Relaxed structures from a DFT study of the fcc Ir(111) / about 15 Å of melt-quenched TiN / fcc Ir(111) junction

They can include metastable forms and reference structures, such as a clean host or a free molecule. Learned potentials proposed many of the starting structures, and made any amorphous part.

The stack (Ir120N52Ti52), relaxed in r2SCAN under constraints:
224
Lattice="9.4182 0 0 -4.7091 8.1564 0 0 0 49" pbc="T T F"
Ir 3.139 0 6.5
Ir 7.849 0 6.5
Ir 0.785 1.359 6.5
Ir 5.494 1.359 6.5
Ir -1.57 2.719 6.5
Ir 3.139 2.719 6.5
Ir 0.785 4.078 6.5
Ir 5.494 4.078 6.5
Ir -1.57 5.438 6.5
Ir 3.139 5.438 6.5
Ir -3.924 6.797 6.5
Ir 0.785 6.797 6.5
Ir 1.57 0 8.72
Ir 6.279 0 8.72
Ir -0.785 1.359 8.72
Ir 3.924 1.359 8.72
Ir 1.57 2.719 8.72
Ir 6.279 2.719 8.72
Ir -0.785 4.078 8.72
Ir 3.924 4.078 8.72
Ir -3.139 5.438 8.72
Ir 1.57 5.438 8.72
Ir -0.785 6.797 8.72
Ir 3.924 6.797 8.72
Ir 0.002 0 10.915
Ir 4.71 0.012 10.918
Ir 2.357 1.361 10.921
Ir 7.065 1.357 10.918
Ir 0.009 2.718 10.915
Ir 4.705 2.713 10.917
Ir 2.359 4.067 10.921
Ir 7.059 4.066 10.912
Ir -0.001 5.435 10.913
Ir 4.709 5.438 10.916
Ir -2.351 6.803 10.92
Ir 2.351 6.795 10.902
Ir 0.783 1.358 13.134
Ir 5.503 1.36 13.147
Ir -1.554 2.727 13.122
Ir 0.807 4.091 13.138
Ir 5.473 4.09 13.125
Ir -1.594 5.416 13.112
Ir 3.153 5.436 13.119
Ir -3.913 6.806 13.138
Ir 0.777 6.804 13.104
Ir 3.139 8.12 13.114
Ir 3.148 0.02 13.157
Ir 3.142 2.712 13.19
Ir 8.6 1.365 15.299
Ir 6.285 2.728 15.29
Ir 1.629 5.487 15.347
Ir -0.791 6.764 15.259
Ir 1.564 0.055 15.387
Ir -0.736 4.103 15.369
Ir 3.903 4.092 15.417
Ir 1.571 2.7 15.513
Ir -3.143 5.444 15.462
Ir 3.94 6.795 15.486
Ir 1.61 8.125 15.474
Ir 3.952 1.366 15.56
Ti -0.459 2.452 17.478
Ti -0.137 7.593 17.545
Ti 6.599 1.348 17.59
N 4.466 1.584 17.609
Ti 5.155 3.77 17.606
Ti 1.454 4.413 17.594
Ti -1.754 5.317 17.566
Ti -3.971 7.164 17.645
Ti 2.461 1.371 17.787
Ti 2.773 6.996 17.838
N 7.183 3.276 18.071
N 0.116 5.696 18.111
N -1.992 7.474 18.127
N 8.541 0.533 18.276
N 0.966 2.79 18.833
N 5.918 5.51 18.782
N 2.571 5.31 19.094
N 1.272 8.027 19.084
N 4.545 3.478 19.612
Ti 4.641 1.556 19.686
Ti 0.196 1.156 19.847
Ti 6.726 4.011 19.919
Ti 0.814 6.034 19.902
N 2.85 1.235 19.984
Ti 4.333 5.411 20.132
Ti -2.341 7.154 20.139
Ti 2.487 3.35 20.178
N -1.125 5.255 20.495
N -4.161 7.478 20.517
N 7.854 2.159 20.654
Ti 6.863 0.335 20.887
Ti -0.263 3.539 21.12
N 5.287 1.281 21.62
N 1.203 6.843 21.605
N 1.221 2.106 21.748
N 5.971 4.307 21.779
N 3.165 4.618 21.764
N -1.918 7.521 22.13
Ti 3.324 1.399 22.282
Ti 6.799 2.57 22.383
Ti 0.77 0.246 22.489
N 3.483 8.036 22.46
Ti -1.96 5.475 22.64
Ti 2.704 6.325 22.637
N -0.881 3.742 22.902
Ti -0.048 7.468 22.978
Ti 1.857 3.566 23.052
Ti 4.691 4.502 23.226
N 3.511 2.981 23.97
N 7.008 1.834 24.133
N 6.132 5.598 24.072
N 3.968 0.653 24.217
N -0.524 6.139 24.238
N 0.319 0.817 24.543
N 3.284 5.79 24.5
Ti 7.745 0.048 24.574
Ti -0.68 2.732 24.562
Ti 5.159 2.057 24.846
N 1.09 3.771 24.933
Ti 2.239 1.337 24.982
Ti 1.296 5.877 25.222
Ti 5.216 6.719 25.367
Ti -1.864 5.446 25.572
Ti 3.06 3.906 25.801
N 1.44 8.002 25.761
N -2.536 7.676 25.993
Ti -0.496 7.743 26.008
N -1.607 3.605 26.102
N 4.797 3.156 26.458
N 3.896 7.696 26.504
N -0.261 5.783 26.788
Ti 0.515 0.9 26.91
N 2.072 2.322 26.93
Ti 0.355 3.797 26.98
N 2.256 5.191 27.039
N 5.921 5.563 27.088
Ti 7.108 0.593 27.389
Ti 6.439 3.68 27.525
Ti 4.087 1.832 27.812
Ti 3.737 6.149 27.792
N -0.623 2.048 27.993
Ti -2.407 7.03 28.028
N -0.621 8.016 28.099
N 5.99 1.919 28.426
Ti 0.88 6.091 28.354
N 1.14 0.182 28.603
N 2.385 7.353 28.578
Ti 1.416 2.251 29.021
N 0.898 4.211 29.151
N 3.416 2.379 29.607
N 3.94 5.523 29.649
N 6.958 3.906 29.686
Ti 8.024 2.188 29.803
N -2.165 6.608 29.955
Ti -0.779 8.06 30.197
Ti 5.378 2.462 30.383
N 0.521 6.655 30.396
Ti 2.786 4.152 30.452
Ti -0.817 5.093 30.502
Ti 5.697 5.264 30.475
Ti 2.528 7.11 30.543
N 0.329 1.687 30.605
Ti -3.599 8.084 30.641
N 6.898 0.865 30.706
Ir 0.166 6.941 32.488
Ir 4.797 1.516 32.645
Ir 0.163 1.589 32.644
Ir 4.833 4.213 32.554
Ir 4.822 6.935 32.609
Ir 2.557 0.207 32.669
Ir 7.172 0.283 32.69
Ir 7.22 2.936 32.726
Ir 0.141 4.254 32.687
Ir 2.497 5.586 32.71
Ir 2.499 2.927 32.763
Ir -2.215 5.607 32.758
Ir 0.922 0.165 34.881
Ir 5.637 0.156 34.887
Ir 3.286 1.539 34.947
Ir 8.007 1.547 34.904
Ir 0.934 2.878 34.938
Ir 5.639 2.886 34.91
Ir 3.292 4.243 34.943
Ir -1.426 4.261 34.92
Ir 0.929 5.609 34.904
Ir 5.614 5.611 34.922
Ir -1.42 6.989 34.894
Ir 3.283 6.985 34.9
Ir 4.077 0.168 37.137
Ir 8.775 0.177 37.123
Ir 1.713 1.521 37.14
Ir 6.423 1.523 37.131
Ir -0.641 2.896 37.14
Ir 4.082 2.888 37.143
Ir 6.428 4.249 37.134
Ir 1.71 4.253 37.14
Ir -0.644 5.61 37.13
Ir 4.064 5.607 37.131
Ir -2.993 6.969 37.126
Ir 1.705 6.964 37.131
Ir 2.5 0.174 39.331
Ir 7.21 0.174 39.331
Ir 0.146 1.534 39.331
Ir 4.855 1.534 39.331
Ir 2.5 2.893 39.331
Ir 7.21 2.893 39.331
Ir 0.146 4.253 39.331
Ir 4.855 4.253 39.331
Ir -2.209 5.612 39.331
Ir 2.5 5.612 39.331
Ir 0.146 6.972 39.331
Ir 4.855 6.972 39.331
Ir 0.931 0.174 41.551
Ir 5.64 0.174 41.551
Ir 3.285 1.534 41.551
Ir 7.994 1.534 41.551
Ir 0.931 2.893 41.551
Ir 5.64 2.893 41.551
Ir -1.424 4.253 41.551
Ir 3.285 4.253 41.551
Ir 0.931 5.612 41.551
Ir 5.64 5.612 41.551
Ir -1.424 6.972 41.551
Ir 3.285 6.972 41.551

The stack (Ir120N52Ti52), relaxed in r2SCAN under constraints:
224
Lattice="9.4182 0 0 -4.7091 8.1564 0 0 0 49" pbc="T T F"
Ir 3.139 0 6.5
Ir 7.849 0 6.5
Ir 0.785 1.359 6.5
Ir 5.494 1.359 6.5
Ir -1.57 2.719 6.5
Ir 3.139 2.719 6.5
Ir 0.785 4.078 6.5
Ir 5.494 4.078 6.5
Ir -1.57 5.438 6.5
Ir 3.139 5.438 6.5
Ir -3.924 6.797 6.5
Ir 0.785 6.797 6.5
Ir 1.57 0 8.72
Ir 6.279 0 8.72
Ir -0.785 1.359 8.72
Ir 3.924 1.359 8.72
Ir 1.57 2.719 8.72
Ir 6.279 2.719 8.72
Ir -0.785 4.078 8.72
Ir 3.924 4.078 8.72
Ir -3.139 5.438 8.72
Ir 1.57 5.438 8.72
Ir -0.785 6.797 8.72
Ir 3.924 6.797 8.72
Ir 0.003 0.001 10.912
Ir 2.354 1.348 10.907
Ir 7.061 1.351 10.925
Ir 0.001 2.723 10.912
Ir 4.712 2.719 10.921
Ir -2.351 4.081 10.898
Ir 2.358 4.083 10.912
Ir -0.003 5.438 10.915
Ir 4.711 5.441 10.924
Ir -2.364 6.795 10.922
Ir 2.366 6.8 10.915
Ir -0.004 8.154 10.921
Ir 0.789 1.386 13.11
Ir 5.474 1.36 13.146
Ir 3.129 2.705 13.11
Ir 7.838 2.726 13.118
Ir 0.782 4.093 13.13
Ir 5.513 4.08 13.118
Ir -1.58 5.424 13.121
Ir 0.82 6.801 13.116
Ir -1.56 8.145 13.139
Ir 3.133 5.425 13.15
Ir 5.473 6.81 13.161
Ir 3.13 8.149 13.164
Ir 3.951 4.018 15.247
Ir 1.549 0.017 15.319
Ir -0.76 1.35 15.287
Ir -0.734 6.716 15.284
Ir 1.585 2.729 15.404
Ir -0.783 4.04 15.433
Ir 1.553 8.141 15.41
Ir 3.858 1.343 15.528
Ir 6.321 2.725 15.461
Ir -3.112 5.484 15.472
Ir 3.931 6.752 15.494
Ir 1.569 5.428 15.566
Ti 5.409 1.27 17.437
Ti -1.668 7.396 17.375
Ti 8.88 0.382 17.546
Ti 6.878 4.274 17.459
Ti 3.603 4.598 17.535
Ti 0.424 4.12 17.656
N 3.739 6.558 17.659
Ti 1.994 1.798 17.858
Ti 1.746 6.941 17.886
N 0.175 2.201 18.256
N -3.332 8.032 18.327
N 7.076 0.639 18.598
N -0.179 7.956 18.558
N 2.392 3.651 18.684
N 5.293 4.304 18.737
Ti 5.3 6.332 18.956
N -1.048 4.278 19.187
Ti 7.969 2.184 19.421
N 1.344 6.035 19.657
Ti -0.638 6.295 19.758
Ti 4.019 3.207 20.08
N 2.585 1.695 20.236
Ti 5.719 0.485 20.284
Ti 1.047 3.167 20.262
Ti 6.73 4.351 20.328
Ti 1.152 0.269 20.361
N 6.018 2.416 20.529
N -2.684 6.338 20.538
N 4.31 7.115 20.506
N -0.226 1.648 20.745
Ti 2.681 6.278 21.063
N 3.82 4.646 21.31
N -0.427 7.634 21.351
N 2.164 8.101 21.805
Ti 3.18 0.962 21.986
Ti 5.251 6.074 22.063
N 1.026 3.436 22.188
Ti 8.64 0.686 22.305
N -2.618 4.54 22.367
N -3.38 8.155 22.392
Ti -1.742 6.481 22.544
N 4.07 2.407 22.731
Ti 6.043 2.841 22.747
Ti 2.724 3.915 22.808
Ti -0.692 3.896 22.943
Ti 0.744 7.249 22.984
N 2.075 5.795 23.091
N 7.818 2.201 23.321
N -1.183 8.132 23.835
N -0.583 5.545 24.094
Ti 3.345 6.942 24.194
N 5.396 6.056 24.329
Ti -3.234 8.088 24.388
N 1.488 7.959 24.595
Ti 3.814 1.751 24.751
N 5.713 2.908 24.765
N 2.862 3.687 24.767
N 8.956 0.386 24.872
Ti 7.017 1.385 25.096
Ti 1.435 5.16 25.069
Ti 4.539 4.417 25.396
Ti -2.326 5.139 25.436
N 1.967 1.495 25.546
Ti -0.559 7.181 25.531
N 3.165 6.045 25.892
N 0.49 3.72 26.005
Ti 0.124 1.822 26.166
N -2.43 6.93 26.335
Ti 4.869 6.945 26.396
N 4.29 0.79 26.537
Ti 2.34 3.205 26.754
N 0.676 6.436 26.842
N 7.409 1.181 27.118
N 4.31 3.517 27.088
N -1.898 4.342 27.151
Ti 2.51 0.451 27.334
Ti 0.069 4.802 27.619
Ti 5.686 0.294 27.767
Ti 2.463 6.373 27.786
N 1.145 1.862 28.027
Ti 6.736 2.857 28.295
N 4.427 6.732 28.266
N 1.984 4.558 28.398
Ti -2.447 5.864 28.377
Ti 4.236 4.655 28.507
Ti -0.381 0.753 28.705
N -1.991 7.684 29.112
N 5.45 1.542 29.271
N -0.703 5.467 29.38
N 8.006 2.355 29.54
N 6.081 4.505 29.455
Ti 1.812 2.898 29.635
N 1.595 7.227 29.551
N 3.495 4.07 30.265
Ti -0.324 7.189 30.29
N -0.159 0.408 30.619
Ti -1.209 3.998 30.603
Ti 1.837 5.423 30.59
Ti 7.063 0.752 30.654
Ti 4.431 2.247 30.733
Ti 1.707 0.005 30.763
N 2.641 1.674 30.858
N 0.697 3.728 30.87
Ti 5.051 4.909 31.117
Ir 5.114 0.671 32.678
Ir 0.389 6.156 32.688
Ir 0.205 0.71 32.774
Ir -1.889 7.406 32.835
Ir 2.701 2.034 32.905
Ir 7.42 2.11 32.878
Ir 0.403 3.433 32.857
Ir -2.066 4.767 32.878
Ir 2.701 7.451 32.904
Ir 5.109 3.361 32.973
Ir 2.743 4.827 32.974
Ir 5.145 6.29 33.003
Ir 1.936 0.693 35.081
Ir 6.639 0.706 35.105
Ir 4.27 2.043 35.142
Ir -0.406 2.08 35.061
Ir 1.945 3.419 35.09
Ir -0.411 4.798 35.097
Ir 1.923 6.136 35.139
Ir -0.399 7.515 35.126
Ir 6.654 3.43 35.152
Ir 4.311 4.796 35.167
Ir -2.748 6.163 35.159
Ir 4.261 7.541 35.154
Ir 3.497 0.697 37.349
Ir 1.147 2.066 37.327
Ir 5.86 2.061 37.334
Ir -1.194 3.426 37.349
Ir 3.505 3.425 37.345
Ir 1.148 4.782 37.343
Ir -1.192 6.14 37.345
Ir 3.507 6.154 37.348
Ir 1.161 7.504 37.342
Ir 8.211 0.718 37.353
Ir 5.868 4.784 37.357
Ir -3.559 7.513 37.352
Ir 0.365 0.709 39.541
Ir 5.074 0.709 39.541
Ir 2.719 2.068 39.541
Ir 7.428 2.068 39.541
Ir 0.365 3.427 39.541
Ir 5.074 3.427 39.541
Ir -1.99 4.787 39.541
Ir 2.719 4.787 39.541
Ir 0.365 6.146 39.541
Ir 5.074 6.146 39.541
Ir -1.99 7.506 39.541
Ir 2.719 7.506 39.541
Ir 1.934 0.709 41.761
Ir 6.643 0.709 41.761
Ir -0.42 2.068 41.761
Ir 4.289 2.068 41.761
Ir 1.934 3.427 41.761
Ir 6.643 3.427 41.761
Ir -0.42 4.787 41.761
Ir 4.289 4.787 41.761
Ir -2.775 6.146 41.761
Ir 1.934 6.146 41.761
Ir -0.42 7.506 41.761
Ir 4.289 7.506 41.761

The stack (Ir120N52Ti52), relaxed in r2SCAN under constraints:
224
Lattice="9.4182 0 0 -4.7091 8.1564 0 0 0 49" pbc="T T F"
Ir 3.139 0 6.5
Ir 7.849 0 6.5
Ir 0.785 1.359 6.5
Ir 5.494 1.359 6.5
Ir -1.57 2.719 6.5
Ir 3.139 2.719 6.5
Ir 0.785 4.078 6.5
Ir 5.494 4.078 6.5
Ir -1.57 5.438 6.5
Ir 3.139 5.438 6.5
Ir -3.924 6.797 6.5
Ir 0.785 6.797 6.5
Ir 1.57 0 8.72
Ir 6.279 0 8.72
Ir -0.785 1.359 8.72
Ir 3.924 1.359 8.72
Ir 1.57 2.719 8.72
Ir 6.279 2.719 8.72
Ir -0.785 4.078 8.72
Ir 3.924 4.078 8.72
Ir -3.139 5.438 8.72
Ir 1.57 5.438 8.72
Ir -0.785 6.797 8.72
Ir 3.924 6.797 8.72
Ir 2.364 1.35 10.925
Ir 7.059 1.364 10.914
Ir 0.002 2.726 10.902
Ir 4.711 2.717 10.92
Ir -2.357 4.086 10.915
Ir 2.351 4.074 10.908
Ir -0.009 5.442 10.921
Ir 4.704 5.428 10.934
Ir -2.352 6.798 10.919
Ir 2.352 6.795 10.917
Ir -4.694 8.148 10.908
Ir -0.003 8.144 10.925
Ir 7.862 0.005 13.08
Ir 0.777 1.368 13.103
Ir 5.481 1.353 13.137
Ir 3.16 2.709 13.13
Ir 7.834 2.735 13.101
Ir 0.782 4.068 13.109
Ir 3.133 5.424 13.132
Ir 0.797 6.811 13.149
Ir 5.501 6.779 13.144
Ir 3.154 0.009 13.199
Ir 5.504 4.084 13.177
Ir -1.579 5.474 13.185
Ir 1.494 0.003 15.313
Ir 1.577 2.703 15.296
Ir 6.274 2.69 15.345
Ir -0.782 4.053 15.309
Ir 1.544 5.414 15.31
Ir 3.936 6.816 15.346
Ir 1.629 8.15 15.347
Ir -0.777 1.4 15.374
Ir 3.917 4.022 15.428
Ir -3.126 5.449 15.521
Ir -0.725 6.761 15.522
Ir 3.84 1.353 15.679
Ti 3.143 5.401 17.414
Ti 8.833 0.156 17.454
Ti 5.3 0.379 17.479
Ti 0.075 3.147 17.527
Ti 5.905 3.546 17.644
N -3.123 5.776 17.585
Ti -2.277 7.696 17.575
N -0.418 6.844 17.789
Ti 2.812 2.724 17.907
N 1.552 4.345 18.041
N 0.891 1.389 18.209
N -1.56 3.486 18.553
N 5.719 1.834 18.717
N 4.209 4.244 18.686
N 3.303 6.879 18.727
Ti -1.535 5.392 18.835
Ti 1.135 5.943 19.314
Ti 5.234 6.044 19.28
N -2.456 7.522 19.497
N 2.919 2.143 19.829
Ti 1.16 0.997 20.077
Ti 7.041 2.553 20.119
Ti 4.464 1.008 20.257
N 1.183 7.685 20.344
N 6.319 4.846 20.392
N 8.358 1.184 20.472
Ti 3.717 3.754 20.535
N -0.498 5.707 20.497
Ti 3.168 7.53 20.627
N 2.138 4.954 20.844
N 5.102 7.128 21.043
Ti -2.331 6.569 21.216
N 5.242 2.392 21.337
Ti 0.254 4.091 21.436
N 1.053 2.341 21.753
Ti 0.465 6.903 21.945
N -1.021 8.151 21.908
N -1.509 3.342 21.963
Ti 6.036 4.088 22.259
Ti -0.772 1.596 22.588
N 4.198 4.504 22.692
N 2.761 7.043 22.667
Ti 2.451 5.187 22.828
Ti 5.028 1.234 23.046
N 0.43 5.115 23.044
Ti 4.812 6.805 22.984
N -2.668 5.953 23.211
N 0.901 0.43 23.476
N 6.909 1.227 23.572
Ti 1.64 2.369 23.606
Ti -1.959 7.841 23.683
Ti -1.269 4.345 23.801
N 3.429 1.675 24.127
N 0.196 7.633 24.259
N -0.267 2.526 24.408
N 6.287 3.732 24.364
Ti 4.256 3.472 24.47
Ti 2.416 7.71 24.747
N 2.183 4.121 24.806
Ti 0.643 5.899 24.915
Ti 7.269 2.197 25.116
N 4.248 6.735 25.061
Ti 6.064 5.675 25.281
Ti 0.408 0.388 25.405
N -2.525 7.503 25.785
Ti 3.905 0.455 25.872
N -0.689 4.87 25.931
Ti 0.58 3.43 26.034
Ti 3.202 5.311 26.065
N 6.086 1.149 26.278
N 4.926 4.349 26.461
N 1.743 6.587 26.625
N 0.177 1.723 26.949
N 3.374 2.015 26.921
Ti 5.132 2.563 27.217
N 1.546 4.257 27.833
Ti -2.602 7.179 27.767
Ti 1.257 8.064 27.786
Ti -0.1 5.582 27.928
N 4.721 6.773 28.008
Ti 1.972 2.35 28.075
N -0.591 7.656 28.074
Ti 5.413 4.935 28.322
Ti 9.081 0.524 28.416
N -2.105 5.343 28.358
Ti 2.828 6.013 28.557
N 1.566 0.585 28.865
N 5.894 2.87 28.958
N 2.379 7.842 29.394
Ti -1.765 3.708 29.634
N -0.666 2.032 29.824
N 3.848 4.881 29.781
Ti 3.37 0.574 29.875
N 2.737 2.439 29.981
N -0.029 5.17 29.975
Ti 1.823 4.188 30.421
Ti 4.72 3.255 30.578
Ti 1.12 6.749 30.743
Ti 0.951 1.294 30.801
Ti 7.391 1.027 30.867
N 6.348 4.767 30.861
Ti -1.583 6.07 30.925
Ti 4.992 6.269 30.872
N -2.829 7.62 30.911
Ir 4.381 0.849 32.245
Ir 1.919 4.997 32.757
Ir -0.436 0.876 32.938
Ir 6.602 2.269 32.902
Ir 1.936 2.29 32.982
Ir 4.251 3.542 33.013
Ir -0.412 3.613 32.969
Ir -2.805 4.905 32.952
Ir -0.336 6.35 33.033
Ir -2.739 7.733 32.963
Ir 1.932 7.676 32.978
Ir 4.231 6.316 33.086
Ir 2.723 0.906 35.162
Ir 7.398 0.922 35.233
Ir 5.043 2.242 35.202
Ir 0.344 2.259 35.173
Ir -1.998 3.627 35.17
Ir 2.706 3.636 35.242
Ir 0.355 4.972 35.19
Ir 5.062 4.976 35.216
Ir -2.004 6.349 35.19
Ir -4.351 7.703 35.197
Ir 0.356 7.735 35.22
Ir 2.679 6.345 35.253
Ir 1.146 0.917 37.406
Ir 5.851 0.914 37.433
Ir -1.207 2.277 37.423
Ir 3.497 2.266 37.428
Ir 1.139 3.62 37.434
Ir 5.858 3.623 37.416
Ir -1.208 4.99 37.42
Ir 3.502 4.983 37.435
Ir 1.128 6.34 37.435
Ir -3.564 6.351 37.426
Ir -1.216 7.707 37.421
Ir 3.494 7.711 37.424
Ir -0.427 0.907 39.622
Ir 4.283 0.907 39.622
Ir 1.928 2.266 39.622
Ir 6.637 2.266 39.622
Ir -0.427 3.626 39.622
Ir 4.283 3.626 39.622
Ir -2.781 4.985 39.622
Ir 1.928 4.985 39.622
Ir -0.427 6.345 39.622
Ir 4.283 6.345 39.622
Ir -2.781 7.704 39.622
Ir 1.928 7.704 39.622
Ir 2.713 0.907 41.842
Ir 7.422 0.907 41.842
Ir 0.358 2.266 41.842
Ir 5.067 2.266 41.842
Ir -1.996 3.626 41.842
Ir 2.713 3.626 41.842
Ir 0.358 4.985 41.842
Ir 5.067 4.985 41.842
Ir -1.996 6.345 41.842
Ir 2.713 6.345 41.842
Ir -4.351 7.704 41.842
Ir 0.358 7.704 41.842

One of the parted halves (Ir72N52Ti52), relaxed in r2SCAN with the first 24 atoms held:
176
Lattice="9.4182 0 0 -4.7091 8.1564 0 0 0 49" pbc="T T F"
Ir 2.5 0.174 39.331
Ir 7.21 0.174 39.331
Ir 0.146 1.534 39.331
Ir 4.855 1.534 39.331
Ir 2.5 2.893 39.331
Ir 7.21 2.893 39.331
Ir 0.146 4.253 39.331
Ir 4.855 4.253 39.331
Ir -2.209 5.612 39.331
Ir 2.5 5.612 39.331
Ir 0.146 6.972 39.331
Ir 4.855 6.972 39.331
Ir 0.931 0.174 41.551
Ir 5.64 0.174 41.551
Ir 3.285 1.534 41.551
Ir 7.994 1.534 41.551
Ir 0.931 2.893 41.551
Ir 5.64 2.893 41.551
Ir -1.424 4.253 41.551
Ir 3.285 4.253 41.551
Ir 0.931 5.612 41.551
Ir 5.64 5.612 41.551
Ir -1.424 6.972 41.551
Ir 3.285 6.972 41.551
Ir 6.384 3.172 15.296
Ir -0.643 4.433 15.392
Ir -0.755 7.148 15.413
Ir 6.353 0.322 15.509
Ir -0.77 1.703 15.456
Ir 4.047 1.744 15.537
Ir 3.938 4.451 15.467
Ir -3.108 5.803 15.549
Ir 1.637 0.415 15.564
Ir 1.611 3.049 15.615
Ir 1.65 5.859 15.553
Ir 4.036 7.148 15.597
Ti 6.383 2.069 17.36
N 4.424 2.409 17.396
Ti -1.588 4.921 17.417
Ti 2.648 1.733 17.621
Ti 1.455 4.747 17.554
Ti -3.524 7.271 17.63
Ti -0.056 7.693 17.572
Ti -0.145 2.068 17.666
Ti 4.577 4.486 17.698
Ti 2.939 7.406 17.66
N -1.616 3.197 18.302
N -0.015 5.925 18.517
N -1.938 8.061 18.462
N 9.159 0.197 18.662
N 6.27 0.432 18.719
N 2.954 5.446 18.772
N 1.314 2.76 18.934
N -3.155 5.651 18.874
N 4.847 3.474 19.66
Ti -1.526 6.601 19.845
Ti 1.414 0.792 19.994
Ti 6.783 3.998 19.989
Ti 2.881 3.245 20.158
Ti 7.816 0.326 20.305
N 3.404 1.352 20.269
Ti 5.292 1.595 20.258
Ti 1.21 5.633 20.259
Ti 4.628 5.552 20.401
N 7.349 2.192 20.602
Ti -0.198 3.025 20.818
N -0.795 4.905 20.772
N 1.41 7.245 21.138
N 4.687 7.385 21.213
N 2.851 4.755 21.519
N 1.537 2.133 21.564
N 5.928 4.702 21.707
N -1.607 7.29 21.845
Ti 3.239 1.231 22.333
N 5.18 1.553 22.288
Ti 2.983 6.593 22.371
N 7.736 0.387 22.612
Ti 0.301 0.793 22.563
Ti 7.012 2.109 22.591
Ti -1.829 5.548 22.579
N -0.485 2.985 22.782
Ti 0.218 7.498 22.835
Ti 1.722 3.589 22.997
Ti 4.704 4.644 23.219
N 3.444 3.05 23.899
N -0.452 6.062 24.092
N 3.85 0.49 24.191
N 6.216 5.385 24.167
N 3.483 6.091 24.216
N 6.984 1.991 24.549
Ti 7.729 0.034 24.635
N 0.27 0.805 24.621
Ti 5.03 2.011 24.67
Ti -0.609 2.691 24.681
Ti 2.21 1.241 24.969
N 1.112 3.778 24.974
Ti 1.337 5.889 25.119
Ti 5.234 6.775 25.258
Ti -1.826 5.498 25.549
N 1.453 7.871 25.721
Ti 3.009 3.741 25.889
N -2.519 7.627 26.004
Ti -0.462 7.717 26.017
N -1.562 3.717 26.22
N 4.805 3.076 26.375
N 3.924 7.664 26.499
N -0.141 5.798 26.738
Ti 0.521 0.87 26.937
N 2.075 2.299 26.935
N 2.407 5.213 26.943
Ti 0.325 3.836 27.008
N 5.878 5.566 27.157
Ti 7.099 0.606 27.334
Ti 6.392 3.705 27.476
Ti 4.139 1.788 27.808
Ti 3.807 6.167 27.787
N -0.617 2.007 27.984
Ti -2.404 7.015 28.05
N -0.6 7.98 28.108
Ti 0.919 6.141 28.336
N 6.002 1.918 28.434
N 1.162 0.174 28.626
N 2.416 7.386 28.567
Ti 1.422 2.253 29.032
N 0.935 4.236 29.1
N 3.432 2.377 29.593
N 6.975 3.896 29.695
N 3.954 5.55 29.67
Ti 7.999 2.171 29.761
N -2.149 6.599 29.972
Ti -0.764 8.055 30.209
Ti 5.381 2.457 30.38
Ti 2.814 4.164 30.439
N 0.54 6.653 30.392
Ti -0.784 5.086 30.491
Ti 5.722 5.257 30.475
Ti 2.543 7.121 30.537
N 0.312 1.694 30.597
N 6.881 0.868 30.715
Ti -3.596 8.091 30.657
Ir 0.167 6.941 32.49
Ir 0.16 1.593 32.642
Ir 4.833 4.214 32.552
Ir 4.822 6.936 32.616
Ir 2.558 0.208 32.673
Ir 7.17 0.282 32.694
Ir 4.796 1.516 32.652
Ir 7.217 2.935 32.731
Ir 0.138 4.255 32.682
Ir 2.497 5.586 32.709
Ir 2.498 2.93 32.759
Ir -2.216 5.608 32.757
Ir 0.921 0.166 34.883
Ir 5.636 0.156 34.89
Ir 3.284 1.542 34.948
Ir 8.008 1.547 34.906
Ir 0.933 2.881 34.938
Ir 5.638 2.888 34.913
Ir 3.29 4.244 34.943
Ir -1.427 4.262 34.92
Ir 0.929 5.609 34.907
Ir 5.615 5.612 34.922
Ir -1.42 6.99 34.896
Ir 3.281 6.985 34.901
Ir 4.076 0.169 37.137
Ir 8.774 0.177 37.124
Ir 1.713 1.521 37.14
Ir 6.423 1.524 37.132
Ir -0.641 2.897 37.14
Ir 4.082 2.889 37.143
Ir 6.427 4.25 37.135
Ir 1.71 4.253 37.141
Ir -0.645 5.609 37.131
Ir 4.065 5.607 37.13
Ir -2.993 6.97 37.126
Ir 1.704 6.965 37.131
